Relaxed structures from a DFT study of interstitial H in a stack of amorphous ZrO2 between TiN(001) electrodes with 5.2 more O per nm²

They can include metastable forms and reference structures, such as a clean host or a free molecule. Learned potentials proposed many of the starting structures, and made any amorphous part.

A periodic cell (HN65O116Ti65Zr52), relaxed in r2SCAN:
299
Lattice="10.79 0 0 0 10.79 0 -0.3467 -0.4592 28.3002" pbc="T T T"
Ti 5.037 5.854 0.03
Ti 2.499 7.524 0.046
Ti 6.688 8.278 0.032
N 10.396 0.419 0.098
N 7.931 2.074 0.116
N 1.292 2.944 0.144
N 2.93 5.456 0.12
N 7.104 6.233 0.144
N 0.453 7.152 0.099
N 8.767 8.724 0.136
N 6.256 10.381 0.115
N 3.767 1.268 0.231
N 5.45 3.747 0.156
N 9.611 4.559 0.154
N 4.585 7.893 0.244
Ti 4.187 9.935 0.169
N 2.131 9.53 0.26
N 10.008 2.498 2.149
N 8.348 0.015 2.159
Ti 10.428 0.407 2.17
N 1.692 0.848 2.192
Ti 3.742 1.281 2.249
N 5.854 1.675 2.173
Ti 7.951 2.098 2.198
Ti 1.271 2.896 2.208
N 3.353 3.348 2.16
Ti 5.453 3.75 2.225
N 7.521 4.159 2.181
Ti 9.6 4.583 2.187
N 0.867 5.009 2.156
Ti 2.916 5.4 2.231
N 5.021 5.82 2.183
Ti 7.131 6.224 2.235
N 9.179 6.658 2.161
Ti 0.426 7.11 2.196
N 2.516 7.487 2.183
N 6.693 8.315 2.183
Ti 8.794 8.745 2.182
N 0.039 9.156 2.226
N 4.189 9.978 2.24
Ti 6.293 10.4 2.239
Ti 4.606 7.882 2.262
Ti 2.067 9.586 2.26
Ti 8.348 0.018 4.318
N 10.415 0.434 4.297
Ti 5.863 1.676 4.313
N 7.929 2.091 4.301
Ti 9.997 2.503 4.304
N 1.284 2.926 4.327
Ti 3.358 3.348 4.341
N 5.437 3.753 4.322
Ti 7.518 4.159 4.331
N 9.587 4.583 4.307
Ti 0.869 5.003 4.325
N 2.941 5.415 4.324
Ti 5.019 5.832 4.314
N 7.103 6.241 4.33
Ti 9.179 6.661 4.298
N 0.451 7.076 4.323
Ti 2.517 7.488 4.341
Ti 6.694 8.321 4.291
N 8.758 8.73 4.311
Ti 4.196 9.968 4.314
N 6.27 10.392 4.329
Ti 1.687 0.846 4.382
N 3.772 1.263 4.371
N 4.609 7.902 4.353
Ti 0.035 9.151 4.369
N 2.114 9.566 4.371
N 8.334 0.019 6.441
Ti 10.409 0.445 6.399
Ti 3.782 1.233 6.448
Ti 7.933 2.096 6.387
N 9.996 2.51 6.44
Ti 1.269 2.931 6.435
Ti 5.428 3.751 6.411
Ti 9.593 4.593 6.429
Ti 2.939 5.434 6.41
Ti 7.126 6.249 6.423
Ti 0.396 7.055 6.434
Ti 8.715 8.707 6.425
Ti 6.233 10.385 6.437
N 1.696 0.849 6.496
N 5.851 1.683 6.471
N 3.355 3.343 6.501
N 7.511 4.165 6.46
N 0.871 5.001 6.476
N 5.026 5.829 6.458
N 9.162 6.659 6.451
N 2.526 7.492 6.492
Ti 4.657 7.924 6.451
N 6.688 8.313 6.458
N 0.038 9.143 6.475
Ti 2.165 9.566 6.477
N 4.196 9.974 6.48
N 9.593 4.566 8.448
N 10.378 0.455 8.454
N 7.937 2.089 8.488
N 5.433 3.773 8.479
N 2.953 5.434 8.517
N 7.123 6.201 8.519
N 0.4 7.062 8.543
N 4.635 7.873 8.451
N 8.756 8.76 8.453
N 6.27 10.413 8.459
Ti 1.546 0.828 8.625
N 3.827 1.266 8.574
N 1.252 2.924 8.586
Ti 7.536 4.133 8.643
Ti -0.019 9.111 8.624
N 2.128 9.574 8.621
Ti 8.349 0.049 8.66
Ti 3.397 3.457 8.683
Ti 0.833 5.024 8.735
Ti 5.034 5.824 8.749
Ti 2.541 7.463 8.685
Ti 5.914 1.751 8.771
Ti 9.961 2.527 8.831
Ti 9.091 6.674 9.037
Ti 6.783 8.276 9.055
Ti 4.486 9.81 9.087
H 3.673 1.177 9.59
O 5.653 8.96 10.448
O 8.134 0.088 10.48
O 1.523 0.854 10.486
O 7.615 3.903 10.499
O 2.687 7.684 10.534
O 7.851 7.657 10.476
O 0.006 9.277 10.46
O 5.898 1.929 10.586
O 3.301 3.242 10.554
O 0.957 4.876 10.572
O 5.159 5.885 10.571
O 10.006 2.531 10.663
O 9.319 5.866 10.672
O 3.885 10.511 10.816
Zr 2.014 9.633 11.112
Zr 1.347 2.88 11.288
Zr 7.906 1.986 11.64
Zr 7.292 5.673 11.557
Zr 9.134 9.454 11.861
Zr 3.895 6.706 12.108
Zr 4.629 2.788 12.255
Zr 10.61 5.729 12.25
Zr 5.429 9.92 12.324
O 10.138 7.722 12.444
O 9.242 0.566 12.543
O 7.294 9.07 12.53
O 6.218 4.069 12.621
O 2.583 1.966 12.684
O 3.766 8.668 12.71
O 1.085 9.95 12.85
O 6.16 1.027 12.853
O 3.686 4.705 12.905
O 1.797 6.698 12.855
O 6.029 6.712 12.862
O 0.873 4.056 12.978
O 8.696 5.279 13.06
O 8.362 2.609 13.537
O 4.018 0.021 13.933
Zr 0.403 8.274 14.147
O 9.247 9.303 14.138
Zr 2.046 0.642 14.171
O 4.696 2.8 14.277
Zr 2.098 5.244 14.34
O 3.948 6.64 14.271
Zr 5.365 5.02 14.43
Zr 7.385 8.036 14.43
O 5.803 9.202 14.426
O 0.11 6.146 14.468
Zr 9.111 0.869 14.556
O 0.263 1.466 14.631
Zr 8.376 4.211 14.939
Zr 3.844 8.728 14.95
O 7.095 6.076 15.046
Zr 5.405 1.064 15.117
O 1.957 9.447 15.126
O 7.338 0.772 15.716
O 6.629 3.769 15.79
O 2.423 1.504 15.973
O 9.261 2.604 15.997
O 1.049 4.201 16.005
O 2.131 6.676 15.951
O -0.165 8.115 16.057
O 4.29 4.923 16.251
O 9.735 0.03 16.449
O 9.162 5.39 16.479
O 7.36 8.232 16.541
O 4.521 10.299 16.458
Zr 0.541 2.332 16.615
O 4.6 7.735 16.581
Zr 0.247 6.147 16.695
O 4.827 1.997 16.816
Zr 3.401 6.354 17.545
Zr 8.389 1.047 17.624
Zr 5.471 3.698 17.643
Zr 0.045 9.443 17.602
Zr 8.039 6.589 17.738
O 1.099 0.434 17.797
Zr 5.677 9.046 17.788
Zr 3.284 0.982 17.892
O 9.959 7.425 18.234
O 9.961 2.238 18.429
O 1.426 5.925 18.408
O 6.934 -0.137 18.466
O 1.89 2.647 18.486
O 7.216 2.66 18.453
O 1.791 8.741 18.494
O 6.578 5.417 18.554
O 4.015 4.804 18.728
O 4.447 10.286 19.014
O 9.637 10.355 19.034
O 4.426 7.621 19.051
O 7.138 7.967 19.112
O 4.442 2.244 19.19
O 9.217 5.283 19.194
Zr 0.412 1.208 19.702
O 2.357 0.409 19.938
Zr 2.91 3.67 20.008
Zr 8.171 3.739 19.974
Zr 0.05 6.524 19.969
Zr 3.03 9.058 20.025
Zr 5.934 0.912 20.168
Zr 5.892 6.694 20.432
Zr 8.206 9.371 20.505
O 8.005 0.705 20.761
O 10.005 8.219 20.755
O 6.442 2.75 20.983
O 1.647 7.651 21.014
O 6.212 9.758 20.992
O 1.288 2.575 21.096
O 1.729 5.1 21.087
O 9.512 2.887 21.234
O 7.22 5.111 21.234
O 4.542 5.325 21.354
O 0.213 0.241 21.596
O 10.02 5.588 21.645
O 7.288 7.588 21.614
O 4.368 7.836 21.604
O 3.684 2.946 21.693
O 4.664 0.654 21.821
Zr 2.636 1.107 21.994
O 2.727 9.785 21.99
Zr 2.872 6.35 22.338
Zr 0.495 8.946 22.335
Zr 5.564 3.796 22.433
Zr 0.291 4.041 22.406
Zr 9.047 1.142 22.503
O 8.902 9.748 22.456
Zr 5.01 9.568 22.665
Zr 8.26 6.214 22.763
O 7.733 2.39 23.503
O 9.989 7.643 23.56
O 1.924 7.757 23.577
O 10.404 2.503 23.686
O 6.694 5.113 23.735
O 2.125 1.81 23.844
O 1.475 5.14 23.786
O 9.53 4.949 24.049
O 3.979 5.696 23.986
O 6.614 9.936 23.976
O 1.05 10.094 24.028
O 4.879 2.872 24.064
O 7.524 7.404 24.306
O 3.952 -0.211 24.374
O 9.431 0.292 24.429
O 4.648 8.229 24.401
Zr 8.601 9.188 24.49
Zr 8.631 3.323 24.946
Zr 5.703 6.531 24.93
Zr 0.465 1.057 24.978
Zr 2.455 9.026 25.065
Zr 3.797 1.752 25.165
Zr -0.253 6.433 25.285
Zr 2.721 5.168 25.577
Zr 5.645 9.808 25.79
O 9.959 8.278 26.027
O 1.988 7.097 26.211
O 2.015 1.147 26.337
O 9.822 2.177 26.304
O 0.694 4.776 26.323
O 7.751 10.084 26.333
O 5.321 1.011 26.419
O 3.166 3.356 26.363
O 7.229 3.639 26.354
O 4.615 5.613 26.446
O 8.96 5.906 26.41
O 6.174 7.884 26.495
O 0.84 9.945 26.527
O 3.756 9.411 26.622
Ti -0.243 8.811 27.772
Ti 1.437 0.329 27.974
Ti 7.155 3.688 28.12
Ti 7.973 10.319 28.131
Ti 9.68 2.064 28.171
Ti 0.527 4.542 28.167
Ti 8.826 6.205 28.181
Ti 5.491 1.24 28.295
Ti 2.976 2.891 28.257

A periodic cell (HN65O116Ti65Zr52), relaxed in r2SCAN:
299
Lattice="10.79 0 0 0 10.79 0 -0.3467 -0.4592 28.3002" pbc="T T T"
Ti 5.043 5.858 0.028
Ti 2.501 7.53 0.043
Ti 6.694 8.284 0.029
N 10.402 0.422 0.108
N 7.936 2.077 0.118
N 1.293 2.947 0.143
N 2.933 5.463 0.117
N 7.109 6.237 0.144
N 0.455 7.157 0.102
N 8.772 8.73 0.139
N 6.26 10.385 0.111
N 3.771 1.271 0.22
N 5.455 3.752 0.151
N 9.615 4.563 0.155
N 4.589 7.898 0.242
Ti 4.192 9.942 0.166
N 2.132 9.535 0.261
N 8.355 0.02 2.165
Ti 10.428 0.417 2.178
N 1.695 0.854 2.196
Ti 3.741 1.292 2.238
N 5.861 1.68 2.164
Ti 7.96 2.099 2.196
N 10.011 2.502 2.156
Ti 1.269 2.901 2.21
N 3.356 3.353 2.151
Ti 5.465 3.762 2.221
N 7.526 4.164 2.179
Ti 9.599 4.582 2.193
N 0.87 5.014 2.157
Ti 2.924 5.405 2.226
N 5.026 5.825 2.179
Ti 7.129 6.235 2.232
N 9.183 6.664 2.166
Ti 0.435 7.115 2.2
N 2.519 7.493 2.182
N 6.698 8.319 2.181
Ti 8.805 8.753 2.184
N 0.042 9.163 2.238
N 4.193 9.982 2.233
Ti 6.304 10.4 2.237
Ti 4.604 7.88 2.257
Ti 2.064 9.592 2.261
Ti 8.347 0.025 4.327
N 10.424 0.438 4.338
N 3.779 1.269 4.336
Ti 5.861 1.681 4.303
N 7.935 2.095 4.303
Ti 10.009 2.512 4.316
N 1.288 2.932 4.329
Ti 3.357 3.35 4.324
N 5.441 3.758 4.313
Ti 7.528 4.162 4.33
N 9.593 4.588 4.31
Ti 0.868 5.015 4.328
N 2.944 5.422 4.321
Ti 5.025 5.836 4.308
N 7.107 6.244 4.329
Ti 9.182 6.661 4.303
N 0.454 7.082 4.323
Ti 2.518 7.499 4.34
N 4.615 7.908 4.348
Ti 6.703 8.326 4.289
N 8.76 8.736 4.316
Ti 4.204 9.979 4.305
N 6.275 10.397 4.322
Ti 1.7 0.849 4.386
Ti 0.036 9.152 4.386
N 2.118 9.572 4.369
Ti 10.423 0.459 6.429
Ti 3.806 1.257 6.419
N 5.858 1.69 6.45
Ti 7.933 2.093 6.399
Ti 1.283 2.938 6.437
Ti 5.432 3.765 6.394
Ti 9.591 4.592 6.425
Ti 2.952 5.439 6.411
Ti 7.117 6.255 6.425
N 9.164 6.661 6.449
Ti 0.41 7.057 6.423
Ti 4.657 7.92 6.45
Ti 8.718 8.716 6.436
Ti 6.234 10.38 6.412
N 8.34 0.025 6.452
N 1.718 0.855 6.51
N 10.007 2.514 6.465
N 3.363 3.352 6.476
N 7.511 4.167 6.458
N 0.876 5.007 6.478
N 5.029 5.832 6.456
N 2.533 7.497 6.489
N 6.688 8.317 6.458
N 0.045 9.15 6.5
Ti 2.182 9.572 6.471
N 4.205 9.98 6.452
N 10.364 0.474 8.521
N 3.812 1.271 8.507
N 7.926 2.091 8.481
N 5.423 3.773 8.478
N 9.588 4.571 8.452
N 2.964 5.44 8.511
N 7.1 6.189 8.51
N 4.63 7.874 8.454
N 8.747 8.757 8.459
N 6.256 10.426 8.455
Ti 1.871 0.87 8.63
N 1.28 2.937 8.585
Ti 7.504 4.11 8.642
N 0.398 7.069 8.553
Ti -0.035 9.019 8.6
N 2.193 9.585 8.631
Ti 8.22 0.069 8.653
Ti 3.394 3.399 8.704
Ti 0.867 5.06 8.734
Ti 5.023 5.808 8.749
Ti 2.593 7.489 8.691
Ti 5.796 1.742 8.774
Ti 9.98 2.617 8.805
Ti 9.058 6.646 9.035
Ti 6.736 8.279 9.059
Ti 4.427 9.901 9.113
H 10.526 0.41 9.534
O 5.642 8.993 10.444
O -0.007 9.334 10.437
O 8.13 0.091 10.477
O 1.509 0.854 10.47
O 7.608 3.887 10.5
O 7.806 7.632 10.467
O 2.677 7.682 10.545
O 5.879 1.924 10.597
O 10.025 2.534 10.632
O 3.294 3.276 10.569
O 0.952 4.889 10.57
O 5.152 5.881 10.572
O 9.299 5.857 10.677
O 3.864 10.502 10.856
Zr 2.005 9.633 11.121
Zr 1.346 2.884 11.282
Zr 7.864 1.983 11.649
Zr 7.276 5.661 11.559
Zr 9.119 9.442 11.864
Zr 3.885 6.691 12.115
Zr 4.609 2.767 12.246
Zr 10.6 5.728 12.249
Zr 5.418 9.91 12.332
O 10.169 7.73 12.41
O 9.23 0.559 12.539
O 7.284 9.049 12.527
O 6.209 4.047 12.616
O 2.571 1.958 12.679
O 3.765 8.649 12.727
O 6.17 1.015 12.858
O 3.679 4.691 12.912
O 1.797 6.687 12.858
O 6.022 6.694 12.873
O 1.079 9.953 12.855
O 0.862 4.053 12.973
O 8.682 5.293 13.07
O 8.362 2.61 13.535
O 4.017 0.016 13.933
Zr 0.4 8.271 14.146
O 9.243 9.278 14.127
Zr 2.045 0.639 14.175
O 4.686 2.784 14.274
Zr 2.09 5.237 14.341
O 3.942 6.622 14.278
Zr 5.353 4.996 14.432
Zr 7.372 8.014 14.431
O 5.799 9.189 14.431
O 0.1 6.147 14.464
Zr 9.108 0.868 14.552
O 0.259 1.462 14.63
Zr 8.368 4.207 14.942
Zr 3.838 8.715 14.955
Zr 5.403 1.057 15.121
O 7.078 6.06 15.063
O 1.952 9.441 15.126
O 7.337 0.763 15.714
O 6.621 3.748 15.787
O 2.419 1.501 15.976
O 9.255 2.598 15.996
O 1.04 4.197 16.003
O 2.126 6.67 15.952
O -0.168 8.112 16.057
O 4.283 4.908 16.256
O 9.733 0.023 16.443
O 9.159 5.384 16.479
O 7.357 8.223 16.539
O 4.515 10.289 16.458
Zr 0.536 2.328 16.616
O 4.599 7.723 16.583
Zr 0.242 6.145 16.696
O 4.823 1.986 16.819
Zr 3.397 6.345 17.547
Zr 8.387 1.038 17.621
Zr 5.467 3.688 17.647
Zr 0.042 9.439 17.601
Zr 8.033 6.582 17.735
O 1.093 0.431 17.798
Zr 5.672 9.039 17.789
Zr 3.278 0.976 17.894
O 9.955 7.419 18.233
O 9.956 2.232 18.426
O 1.423 5.92 18.408
O 6.93 -0.145 18.464
O 1.885 2.644 18.487
O 7.212 2.65 18.452
O 1.787 8.738 18.495
O 6.577 5.406 18.553
O 4.015 4.801 18.735
O 4.444 10.281 19.015
O 9.63 10.35 19.029
O 4.422 7.614 19.053
O 7.134 7.959 19.111
O 4.438 2.24 19.189
O 9.217 5.276 19.193
Zr 0.409 1.207 19.703
O 2.354 0.406 19.939
Zr 2.907 3.665 20.01
Zr 8.171 3.732 19.971
Zr 0.047 6.519 19.967
Zr 3.026 9.052 20.026
Zr 5.932 0.907 20.164
Zr 5.889 6.686 20.433
Zr 8.203 9.365 20.503
O 8.001 0.698 20.759
O 10.001 8.214 20.753
O 6.44 2.745 20.978
O 1.644 7.648 21.014
O 6.209 9.752 20.989
O 1.288 2.572 21.098
O 1.73 5.096 21.089
O 9.513 2.879 21.229
O 7.221 5.105 21.234
O 4.544 5.321 21.361
O 0.208 0.237 21.594
O 10.019 5.583 21.645
O 7.283 7.582 21.614
O 4.365 7.832 21.604
O 3.684 2.942 21.692
O 4.664 0.651 21.82
Zr 2.637 1.104 21.994
O 2.727 9.781 21.99
Zr 2.871 6.347 22.341
Zr 0.491 8.942 22.333
Zr 5.567 3.788 22.433
Zr 0.292 4.038 22.407
Zr 9.044 1.138 22.499
O 8.901 9.742 22.455
Zr 5.01 9.565 22.663
Zr 8.258 6.21 22.762
O 7.728 2.391 23.495
O 9.988 7.639 23.558
O 1.921 7.755 23.578
O 10.4 2.501 23.683
O 6.692 5.111 23.735
O 2.122 1.809 23.842
O 1.472 5.138 23.788
O 3.975 5.697 23.99
O 6.614 9.935 23.975
O 1.046 10.091 24.027
O 4.876 2.871 24.065
O 9.527 4.946 24.051
O 7.523 7.402 24.304
O 3.951 -0.21 24.372
O 9.425 0.293 24.426
O 4.647 8.23 24.401
Zr 8.602 9.185 24.489
Zr 8.629 3.318 24.941
Zr 5.702 6.532 24.928
Zr 0.463 1.055 24.974
Zr 2.455 9.026 25.063
Zr 3.794 1.752 25.167
Zr -0.253 6.432 25.282
Zr 2.722 5.166 25.581
Zr 5.645 9.81 25.787
O 9.961 8.278 26.024
O 1.99 7.1 26.213
O 2.01 1.145 26.331
O 9.822 2.175 26.304
O 0.694 4.779 26.325
O 7.756 10.086 26.333
O 5.325 1.013 26.414
O 3.165 3.354 26.364
O 7.234 3.64 26.353
O 4.618 5.614 26.445
O 8.963 5.911 26.412
O 6.178 7.886 26.492
O 0.837 9.947 26.527
O 3.756 9.412 26.619
Ti -0.241 8.812 27.771
Ti 1.438 0.332 27.971
Ti 7.162 3.692 28.12
Ti 7.975 10.323 28.13
Ti 9.687 2.071 28.17
Ti 0.528 4.547 28.169
Ti 8.831 6.207 28.183
Ti 5.494 1.245 28.291
Ti 2.98 2.897 28.267

A periodic cell (HN65O116Ti65Zr52), relaxed in r2SCAN:
299
Lattice="10.79 0 0 0 10.79 0 -0.3467 -0.4592 28.3002" pbc="T T T"
Ti 5.039 5.854 0.033
Ti 2.499 7.525 0.049
Ti 6.69 8.278 0.034
N 10.396 0.422 0.102
N 7.935 2.075 0.121
N 1.287 2.942 0.145
N 2.931 5.457 0.117
N 7.106 6.232 0.145
N 0.452 7.152 0.1
N 8.769 8.724 0.136
N 6.258 10.379 0.112
N 3.769 1.267 0.22
N 5.45 3.747 0.152
N 9.612 4.555 0.158
N 4.586 7.892 0.243
Ti 4.189 9.934 0.168
N 2.131 9.53 0.259
N 8.35 0.015 2.161
Ti 10.424 0.409 2.169
N 1.691 0.849 2.19
Ti 3.744 1.284 2.235
N 5.856 1.675 2.164
Ti 7.952 2.097 2.196
N 10.008 2.497 2.165
Ti 1.268 2.897 2.208
N 3.352 3.348 2.152
Ti 5.457 3.75 2.224
N 7.523 4.159 2.182
Ti 9.597 4.582 2.192
N 0.867 5.009 2.158
Ti 2.919 5.402 2.227
N 5.022 5.821 2.182
Ti 7.127 6.224 2.234
N 9.179 6.657 2.162
Ti 0.429 7.107 2.196
N 2.516 7.487 2.183
N 6.692 8.313 2.183
Ti 8.8 8.742 2.188
N 0.038 9.157 2.225
N 4.191 9.976 2.234
Ti 6.297 10.399 2.235
Ti 4.602 7.881 2.26
Ti 2.062 9.585 2.26
Ti 8.341 0.01 4.315
N 10.418 0.43 4.301
N 3.773 1.263 4.342
Ti 5.857 1.671 4.3
N 7.927 2.088 4.295
Ti 10.004 2.501 4.349
N 1.287 2.926 4.316
Ti 3.355 3.347 4.329
N 5.437 3.752 4.316
Ti 7.52 4.16 4.332
N 9.589 4.585 4.308
Ti 0.867 5.007 4.324
N 2.941 5.415 4.324
Ti 5.02 5.836 4.309
N 7.102 6.24 4.332
Ti 9.176 6.661 4.299
N 0.45 7.078 4.327
Ti 2.518 7.489 4.336
Ti 6.691 8.318 4.289
N 8.756 8.729 4.316
Ti 4.199 9.969 4.304
N 6.27 10.389 4.326
Ti 1.696 0.846 4.371
N 4.609 7.902 4.354
Ti 0.034 9.152 4.374
N 2.114 9.566 4.368
N 8.332 0.015 6.439
Ti 10.417 0.411 6.413
Ti 7.895 2.079 6.388
Ti 1.314 2.929 6.418
Ti 5.419 3.754 6.401
Ti 9.589 4.622 6.428
Ti 2.938 5.443 6.42
Ti 7.115 6.244 6.434
Ti 8.712 8.704 6.433
Ti 6.233 10.376 6.435
N 1.71 0.846 6.494
Ti 3.801 1.234 6.45
N 5.849 1.679 6.453
N 10.003 2.504 6.465
N 3.361 3.344 6.479
N 7.509 4.158 6.457
N 0.873 5.003 6.475
N 5.024 5.827 6.459
N 9.159 6.662 6.459
Ti 0.405 7.069 6.451
N 2.527 7.495 6.493
Ti 4.65 7.92 6.463
N 6.682 8.311 6.466
N 0.042 9.144 6.484
Ti 2.173 9.569 6.463
N 4.198 9.969 6.463
N 9.587 4.561 8.437
N 10.381 0.45 8.451
N 3.805 1.269 8.502
N 7.923 2.076 8.462
Ti 10.006 2.471 8.512
N 5.423 3.758 8.475
N 2.95 5.435 8.509
N 7.107 6.18 8.508
N 0.402 7.064 8.542
N 4.62 7.873 8.457
N 8.746 8.767 8.464
N 6.252 10.424 8.459
N 1.282 2.924 8.569
Ti 7.533 4.096 8.623
Ti -0.036 9.153 8.62
N 2.165 9.585 8.645
Ti 8.31 0.065 8.676
Ti 1.72 0.854 8.661
Ti 3.38 3.363 8.68
Ti 0.846 5.036 8.724
Ti 5.017 5.797 8.747
Ti 2.56 7.481 8.7
Ti 5.801 1.73 8.769
Ti 9.062 6.679 9.032
Ti 6.728 8.292 9.051
Ti 4.413 9.908 9.109
O 5.637 8.988 10.447
O 8.116 0.107 10.495
O 1.475 0.882 10.509
O 7.629 3.868 10.503
O 7.81 7.619 10.457
O 0 9.287 10.467
O 5.858 1.922 10.6
O 3.298 3.278 10.574
H 9.63 3.591 10.615
O 0.936 4.867 10.569
O 5.15 5.865 10.567
O 2.673 7.681 10.551
O 9.963 2.674 10.681
O 9.315 5.842 10.675
O 3.852 10.502 10.852
Zr 1.996 9.633 11.129
Zr 1.398 2.892 11.303
Zr 7.282 5.661 11.548
Zr 7.795 1.964 11.693
Zr 9.14 9.484 11.876
Zr 3.897 6.694 12.111
Zr 4.607 2.776 12.246
Zr 10.616 5.752 12.262
Zr 5.417 9.897 12.329
O 9.235 0.597 12.544
O 10.125 7.734 12.456
O 7.302 9.065 12.527
O 6.215 4.042 12.604
O 2.595 1.971 12.705
O 3.761 8.654 12.729
O 6.016 6.704 12.838
O 6.164 1.011 12.861
O 3.683 4.696 12.914
O 1.795 6.707 12.868
O 1.068 9.958 12.866
O 0.88 4.07 12.984
O 8.706 5.257 13.05
O 8.324 2.605 13.572
O 4.021 0.016 13.941
O 9.25 9.327 14.145
Zr 2.049 0.639 14.193
Zr 0.397 8.284 14.162
O 4.71 2.795 14.281
O 3.952 6.626 14.277
Zr 5.36 4.998 14.432
Zr 2.098 5.25 14.351
Zr 7.391 8.031 14.432
O 5.802 9.182 14.426
O 0.104 6.155 14.477
Zr 9.116 0.881 14.568
O 0.269 1.478 14.637
Zr 8.379 4.22 14.944
O 7.096 6.065 15.004
Zr 3.842 8.717 14.96
Zr 5.406 1.061 15.131
O 1.957 9.451 15.137
O 7.34 0.769 15.727
O 6.631 3.781 15.808
O 2.428 1.507 15.985
O 9.266 2.613 16.009
O 1.049 4.21 16.015
O 2.131 6.69 15.956
O -0.172 8.125 16.067
O 4.285 4.917 16.256
O 9.744 0.041 16.458
O 9.157 5.409 16.483
O 7.363 8.214 16.541
O 4.526 10.291 16.461
Zr 0.541 2.338 16.628
O 4.606 7.729 16.586
Zr 0.248 6.155 16.703
O 4.832 1.994 16.826
Zr 8.392 1.048 17.634
Zr 3.403 6.353 17.552
Zr 0.05 9.451 17.614
Zr 5.477 3.699 17.65
O 1.101 0.443 17.808
Zr 8.052 6.591 17.768
Zr 5.68 9.044 17.793
Zr 3.284 0.986 17.905
O 9.97 7.429 18.247
O 9.963 2.243 18.437
O 1.433 5.929 18.412
O 6.937 -0.14 18.47
O 1.895 2.655 18.496
O 7.219 2.659 18.459
O 1.798 8.748 18.498
O 6.587 5.413 18.573
O 4.023 4.809 18.737
O 4.45 10.288 19.019
O 9.637 10.357 19.04
O 4.431 7.621 19.056
O 7.142 7.97 19.12
O 4.445 2.246 19.198
O 9.226 5.283 19.2
Zr 0.415 1.22 19.716
O 2.361 0.414 19.947
Zr 2.921 3.674 20.02
Zr 8.177 3.737 19.98
Zr 0.063 6.524 19.979
Zr 3.034 9.06 20.031
Zr 5.937 0.911 20.172
Zr 5.894 6.689 20.439
Zr 8.208 9.372 20.512
O 8.005 0.704 20.765
O 10.006 8.216 20.762
O 6.447 2.751 20.982
O 1.652 7.655 21.017
O 6.214 9.757 20.996
O 1.299 2.58 21.107
O 1.738 5.105 21.092
O 9.523 2.88 21.23
O 7.231 5.109 21.246
O 4.554 5.323 21.365
O 0.212 0.244 21.601
O 10.029 5.586 21.649
O 7.288 7.586 21.619
O 4.37 7.835 21.607
O 3.694 2.948 21.702
O 4.673 0.656 21.827
Zr 2.647 1.109 22.001
O 2.733 9.787 21.993
Zr 2.88 6.353 22.346
Zr 0.497 8.947 22.339
Zr 5.579 3.79 22.444
Zr 0.299 4.042 22.415
Zr 9.049 1.143 22.505
O 8.905 9.748 22.461
Zr 5.014 9.567 22.67
Zr 8.269 6.218 22.768
O 7.727 2.4 23.493
O 9.995 7.644 23.565
O 1.93 7.761 23.578
O 10.4 2.507 23.687
O 2.124 1.815 23.846
O 1.481 5.142 23.791
O 6.712 5.105 23.752
O 3.986 5.694 23.99
O 6.618 9.939 23.978
O 1.048 10.096 24.03
O 4.884 2.869 24.071
O 9.539 4.952 24.051
O 7.528 7.406 24.307
O 3.951 -0.211 24.374
O 9.428 0.297 24.43
O 4.655 8.229 24.402
Zr 8.605 9.189 24.496
Zr 8.619 3.337 24.939
Zr 5.708 6.53 24.934
Zr 0.465 1.06 24.975
Zr 2.452 9.028 25.071
Zr 3.798 1.75 25.171
Zr -0.249 6.432 25.294
Zr 2.726 5.167 25.583
Zr 5.648 9.806 25.791
O 9.958 8.276 26.031
O 1.986 7.098 26.211
O 2.01 1.145 26.334
O 9.816 2.183 26.299
O 0.697 4.775 26.326
O 7.755 10.082 26.335
O 5.327 1.009 26.416
O 3.166 3.354 26.363
O 7.227 3.636 26.357
O 4.619 5.613 26.447
O 8.962 5.899 26.411
O 6.178 7.881 26.496
O 0.838 9.944 26.528
O 3.759 9.409 26.619
Ti -0.244 8.808 27.777
Ti 1.436 0.329 27.974
Ti 7.156 3.689 28.124
Ti 7.974 10.314 28.136
Ti 9.679 2.068 28.152
Ti 0.527 4.541 28.172
Ti 8.826 6.206 28.185
Ti 5.49 1.241 28.294
Ti 2.98 2.894 28.262
